Relaxed crystal structures

Ge5RuO12 (Cmmm), relaxed in r2SCAN:
{"group": "Cmmm", "cell": {"a": 6.281, "b": 6.24, "c": 8.765}, "sites": [["Ru", "2a", 0, 0, 0], ["Ge", "4k", 0, 0, 0.3373], ["Ge", "2c", 0.5, 0, 0.5], ["Ge", "4l", 0, 0.5, 0.1709], ["O", "4g", 0.3121, 0, 0], ["O", "8o", 0.306, 0, 0.3356], ["O", "4j", 0, 0.1941, 0.5], ["O", "8n", 0, 0.1971, 0.1755]]}

Al5RuO9 (P321), relaxed in r2SCAN:
{"group": "P321", "cell": {"a": 4.835, "c": 13.098}, "sites": [["Ru", "2c", 0, 0, 0.0921], ["Al", "2c", 0, 0, 0.3988], ["Al", "2d", "1/3", "2/3", 0.7654], ["Al", "2d", "1/3", "2/3", 0.563], ["Al", "2d", "1/3", "2/3", 0.0729], ["Al", "2d", "1/3", "2/3", 0.2736], ["O", "3e", 0.3445, 0, 0], ["O", "3f", 0.6943, 0, 0.5], ["O", "6g", 0.972, 0.3322, 0.3358], ["O", "6g", 0.3767, 0.3502, 0.8286]]}

BaRuBe12 (Fm-3c), relaxed in r2SCAN:
{"group": "Fm-3c", "cell": {"a": 10.929}, "sites": [["Ba", "8a", 0.25, 0.25, 0.25], ["Ru", "8b", 0, 0, 0], ["Be", "96i", 0, 0.1762, 0.1116]]}

BaBe12Zn (Fm-3c), relaxed in r2SCAN:
{"group": "Fm-3c", "cell": {"a": 10.794}, "sites": [["Ba", "8a", 0.25, 0.25, 0.25], ["Zn", "8b", 0, 0, 0], ["Be", "96i", 0, 0.1787, 0.1119]]}

Ru2BeO (P3m1), relaxed in r2SCAN:
{"group": "P3m1", "cell": {"a": 2.692, "c": 26.457}, "sites": [["Ru", "1c", "2/3", "1/3", 0], ["Ru", "1a", 0, 0, 0.0789], ["Ru", "1c", "2/3", "1/3", 0.1591], ["Ru", "1a", 0, 0, 0.2408], ["Ru", "1c", "2/3", "1/3", 0.3211], ["Ru", "1a", 0, 0, 0.4026], ["Ru", "1c", "2/3", "1/3", 0.4836], ["Ru", "1a", 0, 0, 0.5605], ["O", "1a", 0, 0, 0.6412], ["Be", "1b", "1/3", "2/3", 0.6594], ["O", "1b", "1/3", "2/3", 0.7229], ["Be", "1a", 0, 0, 0.7422], ["O", "1a", 0, 0, 0.8055], ["Be", "1b", "1/3", "2/3", 0.8247], ["O", "1b", "1/3", "2/3", 0.8882], ["Be", "1a", 0, 0, 0.9083]]}

Ru9Be3O4 (P3m1), relaxed in r2SCAN:
{"group": "P3m1", "cell": {"a": 2.714, "c": 26.875}, "sites": [["Ru", "1a", 0, 0, 0], ["Ru", "1b", "1/3", "2/3", 0.0814], ["Ru", "1a", 0, 0, 0.1597], ["Ru", "1b", "1/3", "2/3", 0.2395], ["Ru", "1a", 0, 0, 0.3183], ["Ru", "1b", "1/3", "2/3", 0.3968], ["Ru", "1a", 0, 0, 0.4772], ["Ru", "1b", "1/3", "2/3", 0.5563], ["Ru", "1a", 0, 0, 0.6315], ["O", "1a", 0, 0, 0.7111], ["Be", "1b", "1/3", "2/3", 0.7285], ["O", "1b", "1/3", "2/3", 0.7913], ["Be", "1a", 0, 0, 0.8099], ["O", "1a", 0, 0, 0.8723], ["Be", "1b", "1/3", "2/3", 0.8905], ["O", "1b", "1/3", "2/3", 0.9525]]}

Ru35BeO2 (P3m1), relaxed in r2SCAN:
{"group": "P3m1", "cell": {"a": 2.707, "c": 77.957}, "sites": [["Ru", "1a", 0, 0, 0], ["Ru", "1b", "1/3", "2/3", 0.0282], ["Ru", "1a", 0, 0, 0.0552], ["Ru", "1b", "1/3", "2/3", 0.0827], ["Ru", "1a", 0, 0, 0.11], ["Ru", "1b", "1/3", "2/3", 0.1372], ["Ru", "1a", 0, 0, 0.1647], ["Ru", "1b", "1/3", "2/3", 0.1919], ["Ru", "1a", 0, 0, 0.2192], ["Ru", "1b", "1/3", "2/3", 0.2466], ["Ru", "1a", 0, 0, 0.2739], ["Ru", "1b", "1/3", "2/3", 0.3013], ["Ru", "1a", 0, 0, 0.3286], ["Ru", "1b", "1/3", "2/3", 0.3559], ["Ru", "1a", 0, 0, 0.3832], ["Ru", "1b", "1/3", "2/3", 0.4105], ["Ru", "1a", 0, 0, 0.4378], ["Ru", "1b", "1/3", "2/3", 0.4652], ["Ru", "1a", 0, 0, 0.4925], ["Ru", "1b", "1/3", "2/3", 0.5198], ["Ru", "1a", 0, 0, 0.5472], ["Ru", "1b", "1/3", "2/3", 0.5745], ["Ru", "1a", 0, 0, 0.6018], ["Ru", "1b", "1/3", "2/3", 0.6291], ["Ru", "1a", 0, 0, 0.6565], ["Ru", "1b", "1/3", "2/3", 0.6838], ["Ru", "1a", 0, 0, 0.7111], ["Ru", "1b", "1/3", "2/3", 0.7384], ["Ru", "1a", 0, 0, 0.7658], ["Ru", "1b", "1/3", "2/3", 0.7931], ["Ru", "1a", 0, 0, 0.8204], ["Ru", "1b", "1/3", "2/3", 0.8476], ["Ru", "1a", 0, 0, 0.8752], ["Ru", "1b", "1/3", "2/3", 0.9026], ["Ru", "1a", 0, 0, 0.9286], ["O", "1a", 0, 0, 0.9564], ["Be", "1b", "1/3", "2/3", 0.9618], ["O", "1b", "1/3", "2/3", 0.9837]]}

Ru34AlO2 (P-3m1), relaxed in r2SCAN:
{"group": "P-3m1", "cell": {"a": 2.711, "c": 76.232}, "sites": [["Al", "1a", 0, 0, 0], ["O", "2d", "1/3", "2/3", 0.0131], ["Ru", "2d", "1/3", "2/3", 0.0406], ["Ru", "2d", "2/3", "1/3", 0.0671], ["Ru", "2d", "1/3", "2/3", 0.095], ["Ru", "2d", "2/3", "1/3", 0.1233], ["Ru", "2d", "1/3", "2/3", 0.1511], ["Ru", "2d", "2/3", "1/3", 0.179], ["Ru", "2d", "1/3", "2/3", 0.207], ["Ru", "2d", "2/3", "1/3", 0.2349], ["Ru", "2d", "1/3", "2/3", 0.2628], ["Ru", "2d", "2/3", "1/3", 0.2907], ["Ru", "2d", "1/3", "2/3", 0.3186], ["Ru", "2d", "2/3", "1/3", 0.3465], ["Ru", "2d", "1/3", "2/3", 0.3744], ["Ru", "2d", "2/3", "1/3", 0.4023], ["Ru", "2d", "1/3", "2/3", 0.4302], ["Ru", "2d", "2/3", "1/3", 0.4581], ["Ru", "2d", "1/3", "2/3", 0.486]]}

Ru34SiO2 (P-3m1), relaxed in r2SCAN:
{"group": "P-3m1", "cell": {"a": 2.698, "c": 78.947}, "sites": [["Si", "1a", 0, 0, 0], ["O", "2d", "1/3", "2/3", 0.0113], ["Ru", "2d", "1/3", "2/3", 0.0549], ["Ru", "2d", "2/3", "1/3", 0.0808], ["Ru", "2d", "1/3", "2/3", 0.1079], ["Ru", "2d", "2/3", "1/3", 0.1351], ["Ru", "2d", "1/3", "2/3", 0.1621], ["Ru", "2d", "2/3", "1/3", 0.1891], ["Ru", "2d", "1/3", "2/3", 0.2162], ["Ru", "2d", "2/3", "1/3", 0.2432], ["Ru", "2d", "1/3", "2/3", 0.2702], ["Ru", "2d", "2/3", "1/3", 0.2972], ["Ru", "2d", "1/3", "2/3", 0.3243], ["Ru", "2d", "2/3", "1/3", 0.3513], ["Ru", "2d", "1/3", "2/3", 0.3783], ["Ru", "2d", "2/3", "1/3", 0.4054], ["Ru", "2d", "1/3", "2/3", 0.4324], ["Ru", "2d", "2/3", "1/3", 0.4595], ["Ru", "2d", "1/3", "2/3", 0.4865]]}

CoRu34O2 (P-3m1), relaxed in r2SCAN:
{"group": "P-3m1", "cell": {"a": 2.709, "c": 76.264}, "sites": [["Co", "1a", 0, 0, 0], ["O", "2d", "1/3", "2/3", 0.0134], ["Ru", "2d", "1/3", "2/3", 0.0404], ["Ru", "2d", "2/3", "1/3", 0.0671], ["Ru", "2d", "1/3", "2/3", 0.095], ["Ru", "2d", "2/3", "1/3", 0.1232], ["Ru", "2d", "1/3", "2/3", 0.151], ["Ru", "2d", "2/3", "1/3", 0.1789], ["Ru", "2d", "1/3", "2/3", 0.2069], ["Ru", "2d", "2/3", "1/3", 0.2348], ["Ru", "2d", "1/3", "2/3", 0.2627], ["Ru", "2d", "2/3", "1/3", 0.2906], ["Ru", "2d", "1/3", "2/3", 0.3185], ["Ru", "2d", "2/3", "1/3", 0.3465], ["Ru", "2d", "1/3", "2/3", 0.3744], ["Ru", "2d", "2/3", "1/3", 0.4023], ["Ru", "2d", "1/3", "2/3", 0.4302], ["Ru", "2d", "2/3", "1/3", 0.4581], ["Ru", "2d", "1/3", "2/3", 0.486]]}

Ru34AlO2 (R-3m), relaxed in r2SCAN:
{"group": "R-3m", "cell": {"a": 2.711, "c": 228.696}, "sites": [["Al", "3a", 0, 0, 0], ["O", "6c", 0, 0, 0.329], ["Ru", "6c", 0, 0, 0.3198], ["Ru", "6c", 0, 0, 0.0224], ["Ru", "6c", 0, 0, 0.3017], ["Ru", "6c", 0, 0, 0.0411], ["Ru", "6c", 0, 0, 0.283], ["Ru", "6c", 0, 0, 0.0597], ["Ru", "6c", 0, 0, 0.2643], ["Ru", "6c", 0, 0, 0.0783], ["Ru", "6c", 0, 0, 0.2457], ["Ru", "6c", 0, 0, 0.0969], ["Ru", "6c", 0, 0, 0.2271], ["Ru", "6c", 0, 0, 0.1155], ["Ru", "6c", 0, 0, 0.2085], ["Ru", "6c", 0, 0, 0.1341], ["Ru", "6c", 0, 0, 0.1899], ["Ru", "6c", 0, 0, 0.1527], ["Ru", "6c", 0, 0, 0.1713]]}

Ru34AlO2 (P3m1), relaxed in r2SCAN:
{"group": "P3m1", "cell": {"a": 2.713, "c": 77.389}, "sites": [["Ru", "1a", 0, 0, 0], ["Ru", "1b", "1/3", "2/3", 0.0265], ["Ru", "1a", 0, 0, 0.0543], ["Ru", "1b", "1/3", "2/3", 0.082], ["Ru", "1a", 0, 0, 0.1093], ["Ru", "1b", "1/3", "2/3", 0.1368], ["Ru", "1a", 0, 0, 0.1644], ["Ru", "1b", "1/3", "2/3", 0.1918], ["Ru", "1a", 0, 0, 0.2193], ["Ru", "1b", "1/3", "2/3", 0.2468], ["Ru", "1a", 0, 0, 0.2743], ["Ru", "1b", "1/3", "2/3", 0.3017], ["Ru", "1a", 0, 0, 0.3292], ["Ru", "1b", "1/3", "2/3", 0.3567], ["Ru", "1a", 0, 0, 0.3842], ["Ru", "1b", "1/3", "2/3", 0.4117], ["Ru", "1a", 0, 0, 0.4392], ["Ru", "1b", "1/3", "2/3", 0.4667], ["Ru", "1a", 0, 0, 0.4941], ["Ru", "1b", "1/3", "2/3", 0.5216], ["Ru", "1a", 0, 0, 0.5491], ["Ru", "1b", "1/3", "2/3", 0.5766], ["Ru", "1a", 0, 0, 0.6041], ["Ru", "1b", "1/3", "2/3", 0.6316], ["Ru", "1a", 0, 0, 0.6591], ["Ru", "1b", "1/3", "2/3", 0.6865], ["Ru", "1a", 0, 0, 0.714], ["Ru", "1b", "1/3", "2/3", 0.7415], ["Ru", "1a", 0, 0, 0.769], ["Ru", "1b", "1/3", "2/3", 0.7965], ["Ru", "1a", 0, 0, 0.8239], ["Ru", "1b", "1/3", "2/3", 0.8516], ["Ru", "1a", 0, 0, 0.8791], ["Ru", "1b", "1/3", "2/3", 0.9055], ["O", "1b", "1/3", "2/3", 0.9488], ["Al", "1c", "2/3", "1/3", 0.958], ["O", "1c", "2/3", "1/3", 0.9798]]}
